Relaxed structures from a DFT study of In on Ge's site at the I3 (T2) stacking fault on (0001) in Ge (P63/mmc)

They can include metastable forms, forms that only their symmetry keeps from distorting, and reference structures, such as a clean host or a free molecule. Many lattices were held, and may come from another functional. Learned potentials proposed many of the starting structures, and made any amorphous part.

A periodic cell with the fault and a point defect at one site (191 Ge and 1 In atoms, charge -1), relaxed in r2SCAN:
192
Lattice="11.9986 -6.9274 0 0 13.8548 0 0 0 26.3789" pbc="T T T"
Ge 5.999 -3.462 0.023
Ge 10.001 -3.463 0.023
Ge 0.001 0 0.023
Ge 4 0.001 0.024
Ge 8 0 0.023
Ge 2.001 3.464 0.024
Ge 6 3.464 0.024
Ge 9.998 3.465 0.023
Ge 0.001 6.927 0.023
Ge 4 6.928 0.023
Ge 7.999 6.927 0.023
Ge 2.001 10.392 0.023
Ge 5.998 -3.461 2.491
Ge 10.001 -3.463 2.491
Ge 0.001 0.001 2.494
Ge 4 0.002 2.495
Ge 8 0.001 2.494
Ge 2.001 3.464 2.495
Ge 5.999 3.464 2.495
Ge 9.997 3.465 2.491
Ge 0.002 6.926 2.491
Ge 4 6.928 2.494
Ge 7.999 6.926 2.491
Ge 2.001 10.394 2.491
Ge 9.995 -5.772 3.32
Ge 3.999 -2.307 3.327
Ge 8 -2.311 3.32
Ge 1.999 1.155 3.33
Ge 5.999 1.155 3.329
Ge 10.002 1.156 3.32
Ge 0.001 4.618 3.327
Ge 3.999 4.619 3.329
Ge 7.998 4.618 3.327
Ge 11.997 4.616 3.321
Ge 1.997 8.084 3.32
Ge 6.001 8.085 3.32
Ge 3.999 -2.305 5.798
Ge 8.002 -2.314 5.788
Ge 1.998 1.154 5.802
Ge 6.001 1.154 5.801
Ge 10.005 1.155 5.788
Ge 0.003 4.617 5.798
Ge 3.999 4.621 5.801
Ge 7.996 4.617 5.798
Ge 11.995 4.613 5.788
Ge 1.996 8.088 5.788
Ge 6.003 8.088 5.788
Ge 9.992 8.083 5.788
Ge 6.001 -3.459 6.628
Ge 10.002 -3.465 6.628
Ge 4 0.002 6.638
Ge 8.012 -0.006 6.609
Ge 2.001 3.465 6.638
Ge 6 3.465 6.638
Ge 9.997 3.462 6.628
Ge 0.004 6.928 6.628
Ge 4 6.943 6.609
Ge 7.997 6.928 6.628
Ge 11.987 6.921 6.61
Ge 2 10.395 6.628
Ge 6.001 -3.459 9.103
Ge 10.001 -3.468 9.104
Ge 3.999 0.007 9.114
Ge 8.013 -0.008 9.073
Ge 2.006 3.46 9.114
Ge 5.993 3.46 9.114
Ge 9.996 3.46 9.103
Ge 0.005 6.927 9.103
Ge 3.999 6.944 9.073
Ge 7.994 6.927 9.103
Ge 11.984 6.919 9.074
Ge 1.997 10.395 9.104
Ge 3.998 -2.306 9.933
Ge 8.004 -2.309 9.928
Ge 1.967 1.136 9.919
Ge 6.03 1.136 9.918
Ge 10.001 1.149 9.927
Ge 0.002 4.616 9.933
Ge 7.994 4.616 9.933
Ge 11.991 4.618 9.928
Ge 3.999 4.654 9.918
Ge 2.002 8.086 9.928
Ge 5.995 8.087 9.928
Ge 9.995 8.076 9.928
Ge 1.921 1.109 12.35
Ge 6.079 1.109 12.349
Ge 4 4.71 12.349
Ge 4 -2.292 12.39
Ge 8.02 -2.329 12.384
Ge 10.027 1.147 12.384
Ge 0.015 4.61 12.39
Ge 7.985 4.61 12.39
Ge 11.978 4.598 12.384
Ge 1.993 8.11 12.384
Ge 6.007 8.11 12.384
Ge 9.971 8.074 12.384
Ge 7.999 -4.619 13.207
Ge 11.968 -4.643 13.192
Ge 6.035 -1.168 13.192
Ge 10.009 -1.161 13.201
In 3.999 2.309 13.225
Ge 8.029 2.285 13.192
Ge 2.006 5.81 13.192
Ge 5.993 5.811 13.192
Ge 9.988 5.766 13.201
Ge 0 9.236 13.207
Ge 3.999 9.248 13.201
Ge 1.963 12.686 13.192
Ge 7.999 -4.619 15.686
Ge 10.001 -1.157 15.68
Ge 1.997 -1.143 15.677
Ge 6.001 -1.143 15.677
Ge 0.009 2.3 15.677
Ge 7.99 2.3 15.677
Ge 2.011 5.768 15.677
Ge 5.987 5.768 15.677
Ge 9.996 5.77 15.681
Ge 0 9.236 15.686
Ge 3.999 9.238 15.681
Ge 4 2.309 15.798
Ge 10.004 -5.773 16.508
Ge 4 -2.303 16.5
Ge 7.996 -2.305 16.508
Ge 9.995 1.155 16.508
Ge 0.006 4.615 16.5
Ge 7.994 4.615 16.5
Ge 2.002 8.077 16.508
Ge 5.998 8.077 16.508
Ge 0.003 11.549 16.508
Ge 2 1.154 16.553
Ge 6.001 1.154 16.554
Ge 4 4.619 16.554
Ge 3.999 -2.306 18.957
Ge 8.001 -2.31 18.963
Ge 1.979 1.142 18.991
Ge 6.019 1.142 18.992
Ge 9.999 1.15 18.963
Ge 0.003 4.615 18.957
Ge 3.999 4.64 18.992
Ge 7.994 4.615 18.957
Ge 11.994 4.618 18.963
Ge 2.001 8.083 18.963
Ge 5.996 8.083 18.963
Ge 9.997 8.077 18.963
Ge 6 -3.461 19.788
Ge 10.001 -3.467 19.787
Ge 3.999 0.001 19.795
Ge 8.012 -0.008 19.814
Ge 2.001 3.462 19.795
Ge 5.998 3.462 19.796
Ge 9.996 3.461 19.788
Ge 0.003 6.926 19.788
Ge 3.999 6.942 19.814
Ge 7.996 6.925 19.788
Ge 11.986 6.919 19.814
Ge 1.999 10.393 19.788
Ge 6 -3.462 22.264
Ge 10.001 -3.465 22.263
Ge 4.001 -0.002 22.268
Ge 8.008 -0.005 22.28
Ge 1.999 3.465 22.267
Ge 6.002 3.465 22.268
Ge 9.999 3.463 22.263
Ge 0.003 6.927 22.263
Ge 4 6.937 22.28
Ge 7.999 6.927 22.263
Ge 11.992 6.923 22.28
Ge 2 10.393 22.263
Ge 3.999 -2.31 23.099
Ge 8.001 -2.314 23.102
Ge 1.999 1.153 23.099
Ge 6.001 1.153 23.099
Ge 10.004 1.155 23.102
Ge -0.001 4.618 23.099
Ge 3.999 4.62 23.099
Ge 8 4.618 23.099
Ge 11.997 4.613 23.102
Ge 1.997 8.085 23.102
Ge 6.002 8.085 23.102
Ge 9.994 8.082 23.102
Ge 9.997 -5.772 25.571
Ge 3.999 -2.309 25.569
Ge 7.999 -2.311 25.571
Ge 2 1.155 25.57
Ge 5.999 1.155 25.57
Ge 10 1.155 25.571
Ge 0 4.618 25.568
Ge 3.999 4.618 25.57
Ge 7.999 4.618 25.568
Ge 1.998 8.083 25.571
Ge 6 8.083 25.571
Ge -0.001 11.544 25.571

A periodic cell with the fault and a point defect at one site (191 Ge and 1 In atoms, charge -1), relaxed in r2SCAN:
192
Lattice="11.9986 -6.9274 0 0 13.8548 0 0 0 26.3789" pbc="T T T"
Ge 6.002 -3.464 0.022
Ge 10 -3.464 0.018
Ge 0.002 0 0.023
Ge 4.001 0 0.023
Ge 8.001 -0.001 0.022
Ge 2.001 3.463 0.023
Ge 6.001 3.464 0.018
Ge 9.999 3.464 0.022
Ge 0.002 6.928 0.021
Ge 4.001 6.928 0.022
Ge 8 6.927 0.022
Ge 2.001 10.391 0.018
Ge 6.003 -3.465 2.491
Ge 9.998 -3.462 2.486
Ge 0.002 0 2.494
Ge 4 0 2.494
Ge 8.002 -0.001 2.491
Ge 2.001 3.463 2.494
Ge 6.003 3.465 2.486
Ge 9.999 3.463 2.491
Ge 0.001 6.93 2.491
Ge 4.001 6.929 2.491
Ge 7.999 6.926 2.491
Ge 2.001 10.389 2.486
Ge 9.996 -5.771 3.317
Ge 7.999 -2.309 3.326
Ge 11.995 -2.307 3.317
Ge 2 1.154 3.332
Ge 6.003 1.157 3.317
Ge 9.999 1.154 3.327
Ge 4.004 4.62 3.317
Ge 8 4.618 3.326
Ge 2 8.081 3.326
Ge 6 8.081 3.327
Ge 0.001 11.54 3.317
Ge 4 11.541 3.317
Ge 9.993 -5.77 5.784
Ge 8 -2.31 5.799
Ge 11.993 -2.305 5.783
Ge 2.001 1.154 5.804
Ge 6.007 1.157 5.783
Ge 9.999 1.154 5.8
Ge 4.006 4.623 5.783
Ge 7.999 4.618 5.799
Ge 2 8.082 5.799
Ge 6 8.081 5.8
Ge 0 11.538 5.784
Ge 4.001 11.538 5.783
Ge 6 -3.463 6.63
Ge 10.002 -3.464 6.63
Ge 4.019 -0.01 6.604
Ge 8 0 6.631
Ge 2.001 3.484 6.604
Ge 6 3.463 6.629
Ge 10.001 3.464 6.631
Ge 0.001 6.927 6.63
Ge 4.001 6.927 6.631
Ge 8.001 6.928 6.631
Ge 11.983 6.918 6.604
Ge 2.001 10.393 6.63
Ge 5.992 -3.46 9.107
Ge 10 -3.464 9.107
Ge 0.002 0 9.066
Ge 3.999 0 9.065
Ge 7.993 0.004 9.107
Ge 2 3.463 9.065
Ge 5.999 3.463 9.106
Ge 10.006 3.467 9.107
Ge 0 6.919 9.107
Ge 4 6.919 9.107
Ge 8.006 6.932 9.107
Ge 2 10.391 9.107
Ge 2 1.154 9.831
Ge 10.009 -5.774 9.936
Ge 3.994 -2.301 9.936
Ge 7.996 -2.309 9.932
Ge 5.988 1.153 9.936
Ge 9.998 1.154 9.927
Ge 0.005 4.609 9.936
Ge 3.993 4.609 9.936
Ge 8.001 4.619 9.932
Ge 1.999 8.078 9.932
Ge 5.999 8.081 9.926
Ge 0.004 11.554 9.936
Ge 9.97 -5.75 12.397
Ge 7.989 -2.303 12.389
Ge 11.966 -2.295 12.397
In 2 1.155 12.386
Ge 6.029 1.177 12.397
Ge 9.999 1.155 12.379
Ge 4.034 4.632 12.397
Ge 8.011 4.625 12.389
Ge 1.999 8.07 12.389
Ge 5.999 8.083 12.379
Ge 0.005 11.509 12.397
Ge 3.996 11.51 12.397
Ge 11.913 -4.57 13.247
Ge 5.985 -1.146 13.203
Ge 9.98 -1.134 13.202
Ge 8.027 2.315 13.202
Ge 11.988 2.282 13.203
Ge 4.084 2.358 13.247
Ge 2 5.756 13.203
Ge 6.018 5.795 13.202
Ge 10.013 5.781 13.203
Ge 4.008 9.209 13.202
Ge 7.97 9.241 13.203
Ge 1.999 12.602 13.246
Ge 11.969 -4.602 15.7
Ge 5.995 -1.152 15.685
Ge 9.997 -1.152 15.682
Ge 4.027 2.325 15.701
Ge 8.002 2.309 15.682
Ge 11.997 2.306 15.683
Ge 1.999 5.767 15.685
Ge 6.001 5.775 15.682
Ge 10.003 5.775 15.685
Ge 4.001 9.233 15.682
Ge 7.995 9.236 15.683
Ge 1.999 12.667 15.7
Ge 7.997 -2.308 16.509
Ge 11.995 -2.302 16.527
Ge 2 1.154 16.477
Ge 6.008 1.154 16.527
Ge 9.999 1.154 16.514
Ge 4.003 4.625 16.527
Ge 8.002 4.62 16.509
Ge 11.995 4.612 16.527
Ge 2 8.079 16.509
Ge 6 8.082 16.514
Ge 9.991 8.081 16.527
Ge 4.004 11.539 16.527
Ge 1.999 1.154 18.936
Ge 4.006 -2.314 18.973
Ge 7.999 -2.311 18.963
Ge 6.006 1.149 18.973
Ge 9.998 1.153 18.967
Ge -0.001 4.626 18.973
Ge 3.999 4.626 18.973
Ge 7.997 4.617 18.963
Ge 11.991 4.613 18.974
Ge 1.999 8.082 18.963
Ge 5.999 8.081 18.967
Ge 9.991 8.077 18.974
Ge 6.004 -3.466 19.8
Ge 9.999 -3.465 19.793
Ge 0.004 0.002 19.787
Ge 3.996 0.002 19.786
Ge 8.004 -0.004 19.799
Ge 2 3.459 19.786
Ge 5.999 3.463 19.793
Ge 9.994 3.461 19.799
Ge 0.001 6.932 19.799
Ge 3.999 6.932 19.799
Ge 7.995 6.923 19.799
Ge 2 10.391 19.793
Ge 6.003 -3.465 22.27
Ge 10 -3.464 22.266
Ge 0.002 0.001 22.261
Ge 4 0.001 22.261
Ge 8.003 -0.002 22.27
Ge 2.001 3.462 22.261
Ge 6.001 3.464 22.266
Ge 9.998 3.462 22.27
Ge 0.002 6.93 22.27
Ge 4.001 6.93 22.27
Ge 7.998 6.926 22.27
Ge 2.001 10.391 22.266
Ge 10 -5.774 23.096
Ge 4 -2.309 23.096
Ge 8 -2.31 23.101
Ge 2 1.154 23.097
Ge 5.999 1.153 23.096
Ge 9.999 1.154 23.102
Ge 0.002 4.618 23.096
Ge 3.999 4.618 23.096
Ge 7.999 4.617 23.101
Ge 2 8.083 23.101
Ge 6 8.081 23.102
Ge 0 11.546 23.096
Ge 9.999 -5.774 25.567
Ge 4.001 -2.309 25.567
Ge 8 -2.31 25.569
Ge 2 1.154 25.568
Ge 5.999 1.153 25.567
Ge 9.999 1.154 25.57
Ge 0.001 4.618 25.567
Ge 3.999 4.618 25.567
Ge 7.999 4.618 25.568
Ge 2 8.081 25.569
Ge 6 8.081 25.571
Ge 0 11.546 25.567

A periodic cell with the fault and a point defect at one site (191 Ge and 1 In atoms, charge -1), relaxed in r2SCAN:
192
Lattice="11.9986 -6.9274 0 0 13.8548 0 0 0 26.3789" pbc="T T T"
Ge 6.001 -3.464 0.02
Ge 9.998 -3.463 0.018
Ge 0.002 0.001 0.028
Ge 3.999 0 0.027
Ge 8 -0.001 0.021
Ge 2 3.462 0.027
Ge 6.001 3.464 0.018
Ge 9.998 3.464 0.021
Ge 0.001 6.929 0.021
Ge 4 6.928 0.02
Ge 7.999 6.926 0.021
Ge 2 10.39 0.017
Ge 6.004 -3.465 2.489
Ge 9.997 -3.462 2.486
Ge 0.004 0.002 2.5
Ge 3.998 0.002 2.499
Ge 8.002 -0.001 2.49
Ge 2.001 3.46 2.5
Ge 6.004 3.466 2.486
Ge 9.997 3.463 2.49
Ge 0.001 6.931 2.49
Ge 4 6.93 2.489
Ge 7.998 6.926 2.49
Ge 2.001 10.387 2.485
Ge 9.994 -5.77 3.316
Ge 7.999 -2.309 3.327
Ge 11.994 -2.306 3.315
Ge 6.005 1.157 3.316
Ge 9.999 1.154 3.324
Ge 4.005 4.621 3.316
Ge 7.999 4.618 3.327
Ge 2 8.081 3.327
Ge 5.999 8.082 3.324
Ge 0 11.539 3.316
Ge 4 11.539 3.315
Ge 2 1.154 3.352
Ge 8.002 -2.31 5.8
Ge 11.995 -2.303 5.781
Ge 2.001 1.155 5.832
Ge 6.008 1.156 5.782
Ge 10 1.155 5.796
Ge 4.006 4.625 5.782
Ge 7.998 4.618 5.801
Ge 11.996 4.611 5.782
Ge 2 8.084 5.8
Ge 6 8.082 5.795
Ge 9.992 8.083 5.782
Ge 4.003 11.538 5.781
Ge 6.003 -3.465 6.629
Ge 10.004 -3.465 6.628
Ge 4.03 -0.016 6.612
Ge 8.004 0.001 6.63
Ge 2.002 3.497 6.612
Ge 5.997 3.462 6.629
Ge 9.999 3.462 6.63
Ge 0 6.93 6.63
Ge 4.003 6.931 6.629
Ge 7.998 6.929 6.63
Ge 11.973 6.911 6.612
Ge 2.001 10.396 6.628
Ge 10.014 -3.473 9.107
Ge 4.087 -0.05 9.064
Ge 8.029 -0.006 9.107
Ge 11.99 0.027 9.107
Ge 9.98 3.442 9.107
Ge 5.985 3.456 9.108
Ge 2.001 3.563 9.064
Ge 7.972 6.922 9.107
Ge 11.914 6.878 9.064
Ge 4.01 6.955 9.106
Ge 2 10.408 9.107
Ge 6.019 10.37 9.107
Ge 4.032 -2.325 9.913
Ge 8.01 -2.316 9.921
Ge 6.029 1.133 9.913
In 2.001 1.154 9.921
Ge 9.999 1.154 9.931
Ge 7.988 4.612 9.921
Ge 11.965 4.603 9.914
Ge 0.003 4.654 9.913
Ge 3.996 4.655 9.914
Ge 2 8.094 9.921
Ge 5.999 8.082 9.931
Ge 9.969 8.06 9.914
Ge 10.01 -5.771 12.374
Ge 3.995 -2.3 12.374
Ge 8.003 -2.31 12.378
Ge 5.991 1.157 12.374
Ge 10 1.155 12.384
Ge 0.005 4.609 12.374
Ge 3.997 4.609 12.374
Ge 7.998 4.618 12.378
Ge 2.001 8.085 12.378
Ge 6.001 8.083 12.383
Ge 0.008 11.554 12.374
Ge 2.001 1.155 12.477
Ge 8.006 -4.622 13.203
Ge 2 -1.154 13.246
Ge 5.999 -1.153 13.202
Ge 10.006 -1.158 13.203
Ge 0.002 2.308 13.246
Ge 3.999 2.309 13.246
Ge 7.993 2.306 13.203
Ge 2 5.772 13.202
Ge 5.993 5.77 13.203
Ge 10.001 5.774 13.203
Ge 0 9.244 13.203
Ge 4 9.244 13.203
Ge 7.999 -4.618 15.682
Ge 11.983 -4.609 15.71
Ge 5.999 -1.154 15.682
Ge 9.999 -1.154 15.682
Ge 4.017 2.319 15.711
Ge 7.999 2.309 15.683
Ge 2 5.771 15.682
Ge 5.999 5.773 15.682
Ge 10 5.773 15.683
Ge 0 9.237 15.682
Ge 4 9.237 15.682
Ge 2 12.681 15.71
Ge 4.007 -2.314 16.524
Ge 8 -2.308 16.51
Ge 2.001 1.155 16.507
Ge 6.008 1.152 16.525
Ge 10 1.155 16.51
Ge 0 4.626 16.525
Ge 4.001 4.626 16.525
Ge 8 4.62 16.511
Ge 11.994 4.614 16.525
Ge 2.001 8.082 16.51
Ge 6 8.083 16.509
Ge 9.993 8.08 16.525
Ge 4.004 -2.312 18.972
Ge 7.999 -2.311 18.963
Ge 1.999 1.153 18.959
Ge 6.003 1.15 18.973
Ge 9.998 1.154 18.963
Ge 0 4.623 18.973
Ge 3.998 4.623 18.973
Ge 7.997 4.617 18.964
Ge 11.992 4.615 18.973
Ge 1.999 8.082 18.963
Ge 5.998 8.081 18.963
Ge 9.993 8.077 18.973
Ge 6.003 -3.466 19.797
Ge 9.999 -3.465 19.793
Ge 0.001 0 19.794
Ge 3.999 0 19.793
Ge 8.003 -0.003 19.797
Ge 2 3.462 19.794
Ge 5.999 3.463 19.794
Ge 9.995 3.461 19.797
Ge 0 6.931 19.797
Ge 3.999 6.931 19.797
Ge 7.995 6.925 19.797
Ge 2 10.391 19.793
Ge 6.001 -3.465 22.268
Ge 10 -3.464 22.266
Ge 0.001 0 22.267
Ge 3.999 0 22.266
Ge 8.001 -0.001 22.268
Ge 2 3.463 22.266
Ge 5.999 3.463 22.267
Ge 9.998 3.462 22.269
Ge 0 6.929 22.269
Ge 4 6.929 22.268
Ge 7.998 6.926 22.268
Ge 2 10.391 22.266
Ge 4 -2.31 23.098
Ge 8 -2.311 23.098
Ge 1.999 1.154 23.101
Ge 5.999 1.153 23.099
Ge 9.998 1.154 23.101
Ge 0 4.618 23.099
Ge 3.998 4.618 23.099
Ge 7.998 4.617 23.099
Ge 1.999 8.082 23.098
Ge 5.999 8.081 23.101
Ge 9.998 8.08 23.099
Ge -0.001 11.545 23.099
Ge 9.999 -5.775 25.57
Ge 4 -2.309 25.569
Ge 7.999 -2.309 25.566
Ge 1.999 1.154 25.571
Ge 5.998 1.153 25.57
Ge 9.999 1.154 25.569
Ge 0.001 4.617 25.57
Ge 3.998 4.617 25.57
Ge 7.999 4.618 25.567
Ge 2 8.081 25.566
Ge 5.999 8.081 25.569
Ge -0.001 11.546 25.57

A periodic cell with the fault and a point defect at one site (191 Ge and 1 In atoms, charge -1), relaxed in r2SCAN:
192
Lattice="11.9986 -6.9274 0 0 13.8548 0 0 0 26.3789" pbc="T T T"
Ge 6 -3.463 0.026
Ge 10.001 -3.458 0.014
Ge 0.001 0.001 0.026
Ge 4.005 -0.002 0.014
Ge 8 0.001 0.024
Ge 2 3.47 0.014
Ge 6.001 3.465 0.026
Ge 9.996 3.463 0.014
Ge 0.001 6.928 0.026
Ge 4.001 6.928 0.024
Ge 7.997 6.925 0.014
Ge 2.005 10.39 0.014
Ge 5.996 -3.461 2.499
Ge 9.998 -3.455 2.48
Ge 0.001 0.001 2.498
Ge 4.009 -0.001 2.481
Ge 8 0.001 2.496
Ge 2.003 3.473 2.48
Ge 6.004 3.467 2.499
Ge 9.994 3.459 2.48
Ge 0.001 6.924 2.499
Ge 4 6.929 2.496
Ge 7.992 6.926 2.48
Ge 2.007 10.386 2.481
Ge 9.981 -5.763 3.296
Ge 3.995 -2.306 3.332
Ge 7.998 -2.308 3.327
Ge 2.017 1.165 3.296
Ge 6.001 1.156 3.327
Ge 9.999 1.154 3.327
Ge 0 4.613 3.332
Ge 4 4.619 3.327
Ge 8.004 4.621 3.332
Ge 2 8.081 3.328
Ge 5.998 8.083 3.327
Ge 0 11.526 3.296
Ge 10 -5.774 5.753
Ge 3.993 -2.304 5.809
Ge 8.003 -2.312 5.801
Ge 1.998 1.154 5.753
Ge 5.995 1.153 5.801
Ge 9.999 1.16 5.801
Ge 0 4.61 5.809
Ge 3.996 4.616 5.801
Ge 8.007 4.622 5.808
Ge 1.999 8.088 5.802
Ge 6.004 8.08 5.801
Ge 0 11.548 5.753
Ge 0.002 0.001 6.523
Ge 5.997 -3.461 6.629
Ge 9.997 -3.477 6.634
Ge 3.99 0.011 6.635
Ge 8 0 6.63
Ge 2.003 3.451 6.634
Ge 6.004 3.467 6.629
Ge 10.013 3.469 6.634
Ge 0.001 6.925 6.629
Ge 4 6.928 6.63
Ge 8.011 6.937 6.634
Ge 1.988 10.397 6.635
Ge 5.986 -3.457 9.106
Ge 9.962 -3.451 9.117
In 0.001 0 9.092
Ge 4.03 0.025 9.117
Ge 8 -0.001 9.105
Ge 10.005 3.425 9.116
Ge 2.036 3.477 9.117
Ge 6.012 3.471 9.107
Ge 0 6.912 9.106
Ge 4 6.928 9.106
Ge 7.969 6.952 9.117
Ge 1.993 10.353 9.117
Ge 3.983 -2.3 9.92
Ge 7.977 -2.291 9.925
Ge 11.997 -2.328 9.919
Ge 9.992 1.125 9.926
Ge 6.027 1.163 9.925
Ge 4.02 4.637 9.925
Ge 8.014 4.626 9.919
Ge 2.005 8.053 9.925
Ge 5.971 8.09 9.926
Ge 2.079 1.201 9.962
Ge 9.918 8.127 9.962
Ge -0.001 11.452 9.961
Ge 9.966 -5.754 12.391
Ge 3.997 -2.307 12.376
Ge 7.992 -2.309 12.382
Ge 10.003 1.148 12.382
Ge 2.033 1.173 12.392
Ge 6.004 1.161 12.382
Ge 0.001 4.614 12.376
Ge 4.008 4.618 12.382
Ge 8.004 4.62 12.376
Ge 1.997 8.075 12.382
Ge 5.996 8.088 12.382
Ge 0.001 11.507 12.392
Ge 7.984 -4.61 13.238
Ge 1.993 -1.151 13.195
Ge 9.996 -1.161 13.206
Ge 5.996 -1.15 13.206
Ge 0 2.301 13.194
Ge 4.014 2.317 13.239
Ge 8.005 2.309 13.206
Ge 2.002 5.766 13.206
Ge 6.003 5.777 13.206
Ge 10.005 5.776 13.195
Ge 0 9.218 13.239
Ge 3.993 9.237 13.206
Ge 7.985 -4.611 15.705
Ge 1.999 -1.155 15.674
Ge 5.996 -1.152 15.684
Ge 9.998 -1.16 15.684
Ge 0 2.308 15.673
Ge 4.013 2.317 15.706
Ge 8.003 2.31 15.684
Ge 2.001 5.768 15.684
Ge 6.002 5.775 15.684
Ge 9.999 5.772 15.674
Ge 0 9.22 15.705
Ge 3.995 9.237 15.684
Ge 9.997 -5.772 16.506
Ge 3.997 -2.307 16.512
Ge 7.995 -2.302 16.521
Ge 9.996 1.147 16.521
Ge 2.003 1.156 16.506
Ge 6.008 1.154 16.521
Ge 0.001 4.614 16.511
Ge 4.004 4.625 16.521
Ge 8.003 4.62 16.512
Ge 2.005 8.075 16.521
Ge 5.992 8.082 16.521
Ge 0.001 11.543 16.506
Ge 9.999 -5.774 18.959
Ge 3.998 -2.309 18.964
Ge 7.998 -2.306 18.969
Ge 1.999 1.153 18.959
Ge 6.003 1.152 18.97
Ge 9.995 1.151 18.97
Ge 0 4.616 18.963
Ge 3.999 4.622 18.97
Ge 8 4.618 18.964
Ge 2.003 8.079 18.97
Ge 5.995 8.08 18.97
Ge -0.001 11.546 18.959
Ge 5.999 -3.464 19.791
Ge 9.998 -3.465 19.791
Ge 0 0 19.79
Ge 3.999 0.001 19.792
Ge 7.999 0 19.803
Ge 2.001 3.462 19.791
Ge 6 3.464 19.791
Ge 10 3.463 19.791
Ge 0 6.926 19.791
Ge 4 6.927 19.803
Ge 8 6.928 19.791
Ge 1.999 10.391 19.792
Ge 6.001 -3.463 22.263
Ge 10 -3.463 22.265
Ge 0.001 0.001 22.264
Ge 4.001 0.001 22.265
Ge 8 0.001 22.272
Ge 2.001 3.464 22.265
Ge 6.001 3.464 22.263
Ge 10.001 3.464 22.265
Ge 0.001 6.928 22.263
Ge 4.001 6.928 22.272
Ge 8.001 6.929 22.265
Ge 2 10.392 22.265
Ge 10 -5.773 23.098
Ge 4.001 -2.31 23.094
Ge 7.998 -2.31 23.098
Ge 2 1.154 23.099
Ge 6 1.156 23.098
Ge 10 1.154 23.098
Ge 0 4.62 23.094
Ge 4.001 4.618 23.098
Ge 7.998 4.618 23.094
Ge 1.999 8.081 23.099
Ge 6 8.084 23.099
Ge 0 11.546 23.099
Ge 9.999 -5.773 25.569
Ge 4.003 -2.31 25.563
Ge 7.997 -2.308 25.568
Ge 2 1.155 25.57
Ge 6.001 1.157 25.568
Ge 10 1.153 25.568
Ge 0 4.622 25.562
Ge 4.002 4.619 25.568
Ge 7.996 4.617 25.562
Ge 1.999 8.08 25.568
Ge 5.998 8.084 25.568
Ge 0 11.546 25.569
